Relaxed structures: amorphous Si91Al9 oxynitride with 73% N

A learned potential made each cell by melting and quenching, and DFT then relaxed it at 0 K.

A cell of the glass, with its volume free (Al4N44O16Si38), relaxed in r2SCAN+rVV10:
102
Lattice="10.6535 0 0 0 10.6535 0 0 0 10.6535" pbc="T T T"
Si 7.625 10.611 0.034
Si 2.579 1.015 0.06
N 9.758 2.52 0.051
Si 0.6 3.432 0.126
O 5.255 4.171 0.275
Al 6.301 5.591 0.253
Si 9.885 8.594 0.428
N 8.129 8.966 0.446
O 2.957 6.028 0.548
N 1.873 2.505 0.747
N 0.201 4.767 1.035
Si 9.233 5.362 1.026
N 9.354 7.125 1.349
N 7.866 0.915 1.404
N 2.307 0.197 1.502
Si 9.167 2.047 1.605
Si 7.657 7.73 1.615
N 0.288 8.96 1.717
N 6.479 6.497 1.812
Si 1.623 1.623 2.23
Al 2.75 6.582 2.251
N 10.562 1.464 2.426
Si 1.808 9.528 2.362
O 2.87 8.335 2.472
N 9.145 5.08 2.742
Si 10.551 7.605 2.669
Si 0.254 4.964 2.779
N 1.01 6.459 2.928
N 8.178 2.634 3.123
Si 7.612 0.959 3.157
N 7.39 8.183 3.226
Si 6.307 6.753 3.509
N 3.539 5.496 3.6
N 2.486 1.904 3.684
Al 2.876 3.725 3.842
N 0.966 3.906 3.837
N 8.827 10.506 3.837
N 6.182 0.475 3.896
Si 10.413 0.557 3.861
Si 8.242 4.246 3.893
N 1.25 10.217 3.915
N 6.725 5.093 4.234
O 10.029 8.227 4.163
Si 8.446 8.917 4.24
O 4.64 3.06 4.314
N 5.08 7.713 4.389
Si 5.322 9.579 4.715
Si 2.455 0.542 4.763
Si 5.254 1.527 4.904
N 4.104 0.131 4.987
Si 3.938 6.43 4.98
N 10.398 1.599 5.243
Si 0.046 3.307 5.151
Si 5.635 4.153 5.216
N 9.275 4.339 5.304
N 8.309 8.035 5.71
O 2.813 7.073 5.965
Si 9.958 8.224 6.041
O 6.306 9.555 6.016
N 6.171 2.667 6.055
N 4.702 5.278 6.094
N 1.893 0.601 6.396
N 0.166 6.848 6.433
N 0.706 4.027 6.617
Si 10.08 5.233 6.59
Si 0.21 0.714 6.664
Si 7.085 8.37 6.83
N 10.063 9.805 6.876
Si 1.71 7.154 7.14
O 5.937 7.311 7.238
Si 5.325 5.851 7.626
O 1.769 8.706 7.621
Si 6.718 2.995 7.69
N 4.377 0.154 7.815
Si 2.865 0.783 7.811
Si 1.15 3.061 7.941
O 9.214 5.548 7.935
N 0.033 1.711 8.047
O 2.674 2.467 8.012
N 6.544 4.716 8.048
N 7.92 8.659 8.25
N 8.332 3.037 8.324
O 1.778 6.291 8.523
Si 9.29 9.618 8.47
Si 8.133 4.69 8.799
O 4.165 6.025 8.755
N 5.923 2.165 8.938
Si 9.344 1.913 9.114
Si 5.151 0.586 9.181
Si 1.605 9.18 9.181
N 2.049 0.171 9.303
O 0.886 3.921 9.274
N 8.713 0.351 9.364
N 10.53 8.9 9.548
Al 6.72 8.503 9.603
Si 2.932 6.592 9.694
O 6.114 6.992 9.939
O 2.655 8.209 9.971
N 6.119 10.168 10.054
Si 5.057 2.81 10.2
N 4.2 1.438 10.485
N 8.096 5.071 10.469

A cell of the glass, with its volume free (Al3N43O16Si38), relaxed in r2SCAN+rVV10:
100
Lattice="10.3707 0 0 0 10.3707 0 0 0 10.3707" pbc="T T T"
O 7.968 2.389 0.216
Si 3.892 3.559 0.221
O 5.509 1.095 0.271
O 3.548 5.095 0.426
Si 6.579 7.513 0.389
N 1.741 1.309 0.611
Si 6.455 2.44 0.633
N 5.558 8.854 0.746
N 9.265 5.153 0.946
N 8.219 7.852 0.897
Si 8.396 9.523 1.181
Si 1.556 8.394 1.337
N 9.986 10.105 1.325
N 2.815 7.28 1.444
N 6.532 6.222 1.579
Si 8.357 6.368 1.694
N 3.473 2.878 1.932
O 0.249 7.581 1.94
Si 1.904 2.008 2.14
N 6.216 2.471 2.297
O 0.557 2.801 2.251
Al 10.315 4.369 2.259
O 1.462 5.181 2.356
Si 5.68 9.273 2.473
N 1.708 9.52 2.644
N 7.295 9.999 2.566
Si 4.701 1.829 2.778
Si 2.512 6.275 2.848
N 4.492 0.107 2.94
Si 5.656 6.138 3.053
Si 0.066 10.101 3.061
N 4.042 5.511 3.231
N 8.967 6.376 3.374
Si 10.352 7.401 3.552
N 5.356 7.855 3.609
Si 2.912 10.174 3.635
N 9.492 0.997 3.714
Si 3.601 3.93 3.652
N 2.192 1.344 3.761
O 9.352 3.892 3.756
Si 7.812 0.612 3.926
Si 6.402 3.233 3.86
N 6.705 4.947 3.963
N 4.764 2.843 4.233
N 1.556 7.017 4.21
Si 8.368 5.148 4.349
N 9.829 8.849 4.26
N 7.573 2.262 4.608
Si 9.326 2.425 4.649
O 2.3 3.944 4.568
N 3.116 9.288 5.215
Al 1.8 2.437 5.28
Si 4.731 7.973 5.264
N 7.589 10.116 5.401
Si 2.181 7.701 5.674
Si 9.068 9.328 5.841
O 4.991 0.492 5.935
O 8.887 4.969 5.852
N 0.063 2.395 5.966
N 3.667 6.85 5.976
O 10.366 10.16 6.382
Si 3.487 0.236 6.515
N 5.812 8.384 6.458
Si 6.242 10.04 6.511
N 2.855 1.823 6.665
O 7.177 6.286 6.938
Si 10.242 1.179 7.235
N 1.348 7.813 7.236
O 1.991 5.286 7.272
Si 8.306 5.203 7.368
N 8.415 8.727 7.427
Si 3.538 5.928 7.458
N 4.501 4.538 7.648
Si 6.952 7.734 7.586
Si 3.739 2.87 7.732
N 8.696 1.264 7.912
O 5.276 2.3 7.908
O 3.25 9.73 7.872
Si 0.874 6.269 8
N 7.545 3.966 8.208
N 6.308 10.153 8.227
N 9.631 5.751 8.271
Si 8.05 10.179 8.436
Si 5.884 3.756 8.453
Si 2.395 8.498 8.539
N 0.798 0.948 8.726
N 3.418 7.095 8.857
Al 8.698 2.724 9.065
O 6.536 7.337 9.136
N 2.942 2.945 9.278
N 0.042 3.415 9.511
Si 1.366 2.347 9.587
N 1.18 6.077 9.721
Si 10.146 5.079 9.853
N 1.556 8.961 10.042
Si 6.085 10.123 9.954
N 7.796 10.082 10.1
N 5.554 3.629 10.176
Si 0.77 0.104 10.301
Si 2.753 6.378 10.315

A cell of the glass, with its volume free (Al4N44O16Si38), relaxed in r2SCAN+rVV10:
102
Lattice="10.5576 0 0 0 10.5576 0 0 0 10.5576" pbc="T T T"
N 2.843 3.919 0.057
N 3.845 9.14 0.292
N 8.481 9.57 0.331
N 8.713 3.958 0.525
N 6.279 7.616 0.698
N 1.5 10.214 0.722
Si 0.455 0.991 0.797
Si 3.172 5.249 0.906
Si 0.377 6.631 1.053
O 5.704 2.46 1.274
N 2.017 6.317 1.429
N 9.392 1.103 1.615
Al 5.785 4.298 1.592
Si 2.978 9.851 1.56
O 9.933 5.627 1.854
Si 8.357 10.323 1.902
N 1.078 2.047 2.082
Si 8.7 4.616 2.075
N 3.656 0.783 2.25
Si 6.762 6.968 2.197
N 4.196 4.933 2.298
N 7.113 5.297 2.332
O 8.24 7.6 2.329
N 0.376 7.833 2.343
Si 5.329 1.229 2.416
N 6.546 10.509 2.443
Si 10.069 2.092 2.816
Si 1.953 7.352 2.778
N 2.9 8.754 2.912
Si 2.315 1.528 3.135
N 9.06 3.433 3.209
O 5.626 7.705 3.15
Si 9.527 8.045 3.223
O 9.205 9.661 3.154
Si 5.949 9.27 3.597
O 5.452 2.228 3.736
Si 3.624 5.191 3.825
O 2.926 2.797 4.021
N 2.376 6.285 4.149
N 1.863 0.324 4.377
Si 2.97 9.538 4.438
N 10.322 1.816 4.488
O 7.249 8.883 4.469
N 4.685 9.993 4.54
O 9.629 7.204 4.622
Si 4.362 2.763 4.833
Si 9.572 3.295 4.85
N 4.484 4.481 5.127
O 10.46 4.621 5.127
Si 0.398 0.53 5.353
Si 10.031 6.063 5.785
Si 2.184 6.926 5.776
N 2.457 8.632 5.757
Si 7.877 9.434 5.82
N 9.535 9.916 5.819
Si 5.132 0.167 6.031
N 6.872 0.302 6.121
N 8.523 2.925 6.107
N 4.455 1.783 6.242
Si 4.672 5.323 6.649
N 8.622 5.686 6.632
N 3.704 6.692 6.601
N 0.776 6.624 6.712
Si 7.669 1.618 6.821
N 7.298 8.27 6.984
N 0.517 0.838 7.071
Si 7.832 4.145 7.183
N 4.665 9.58 7.223
Si 3.412 8.347 7.273
N 6.306 5.483 7.357
Si 9.939 10.18 7.45
N 6.657 2.757 7.548
Si 7.596 6.685 7.514
Si 5.009 2.63 7.667
N 4.226 4.219 7.939
Si 5.943 8.769 7.982
O 8.595 0.546 8.062
O 1.931 2.98 8.198
Al 0.686 7.516 8.45
O 10.111 8.93 8.398
Si 1.172 1.575 8.473
N 2.322 8.297 8.539
N 8.673 3.97 8.688
N 5.159 7.49 8.777
O 2.349 0.623 8.944
Al 5.255 5.578 9.083
Si 3.208 3.332 9.17
N 4.612 2.136 9.259
N 7.921 6.687 9.314
N 6.734 9.496 9.259
Si 7.852 0.109 9.643
Al 2.426 9.651 9.713
N 10.507 1.74 9.795
Si 9.027 2.743 9.911
Si 7.96 4.975 9.883
N 7.529 1.718 10.032
O 0.177 6.83 10.035
Si 6.034 2.585 10.125
N 6.238 4.379 10.211
Si 7.502 8.215 10.227
Si 4.761 7.815 10.432
O 4.175 6.211 10.511

A cell of the glass, with its volume free (Al3N43O16Si38), relaxed in r2SCAN+rVV10:
100
Lattice="10.2489 0 0 0 10.2489 0 0 0 10.2489" pbc="T T T"
N 8.039 4.311 0.028
N 3.039 8.635 0.044
Si 7.633 0.641 0.356
O 5.854 8.203 0.431
Si 1.829 2.613 0.51
N 1.578 0.888 0.659
Si 8.99 8.346 0.687
O 8.517 1.943 0.802
Si 4.545 2.679 0.772
N 0.43 3.503 0.842
Si 6.659 4.055 1.011
N 0.39 8.569 1.322
N 3.084 3.259 1.548
N 2.292 6.201 1.516
N 6.781 0.121 1.792
N 5.958 2.685 1.829
Si 6.286 8.703 1.904
Si 0.957 10.143 1.924
N 9.88 5.917 1.952
N 7.854 7.862 1.977
Si 0.877 7.115 2.082
Si 0.169 4.371 2.315
N 7.047 5.113 2.272
Si 2.993 4.796 2.362
O 9.836 0.606 2.516
Si 8.283 6.277 2.483
N 4.668 8.559 2.784
Si 6.297 1.373 2.859
O 9.273 3.44 2.989
N 4.412 5.401 3.037
O 4.811 0.911 3.345
N 2.148 10.211 3.251
Si 9.347 1.861 3.418
Si 6.041 5.217 3.644
Si 4.495 7.057 3.642
Si 3.855 9.852 3.586
N 1.63 4.565 3.691
N 1.124 7.559 3.653
N 7.721 1.69 4.149
O 8.578 6.111 4.079
N 6.131 6.882 4.075
N 0.338 1.88 4.562
N 8.867 8.77 4.639
Si 1.702 6.306 4.657
Si 1.489 0.562 4.773
N 3.323 6.97 4.938
Si 7.367 7.853 4.855
N 6.375 4.241 4.965
Si 0.155 8.218 4.953
O 6.555 9.269 5.121
Si 1.424 3.061 5.182
Si 7.688 3.218 5.341
Al 7.992 0.004 5.379
O 4.87 2.359 5.388
N 3.929 9.716 5.374
N 2.505 1.731 5.54
Si 9.037 5.843 5.658
N 0.373 6.584 5.748
N 9.101 4.093 5.794
N 1.016 9.516 5.756
Si 4.023 1.1 5.968
N 7.759 6.811 6.206
Si 3.84 8.114 6.16
Si 5.521 3.52 6.342
N 1.303 3.833 6.708
O 5.168 7.441 6.802
N 6.99 2.788 6.858
N 8.521 0.495 7.027
O 2.698 8.121 7.3
Si 9.926 3.92 7.353
Si 6.667 7.192 7.413
Si 1.427 9.157 7.403
O 4.456 1.316 7.531
N 4.457 4.271 7.481
Al 2.781 3.539 7.739
Si 7.894 1.78 7.886
N 0.064 8.403 8.017
N 9.498 5.414 8.09
O 7.209 8.501 8.097
Al 8.71 9.339 8.225
O 2.042 0.11 8.362
N 9.324 2.715 8.485
N 6.613 5.872 8.528
O 4.89 9.394 8.618
Si 0.007 6.869 8.695
Si 5.198 0.729 8.865
Si 5.088 5.162 8.895
N 6.787 1.259 9.185
Si 8.16 5.641 9.235
O 1.457 6.395 9.244
O 2.29 2.992 9.254
N 4.151 6.534 9.434
Si 4.607 8.196 9.68
Si 2.692 0.061 9.896
N 8.99 7.006 9.862
N 8.647 9.716 10.053
N 4.161 1.142 10.177
Si 9.229 3.114 10.171
N 5.267 4.048 10.195
Si 2.654 6.903 10.199
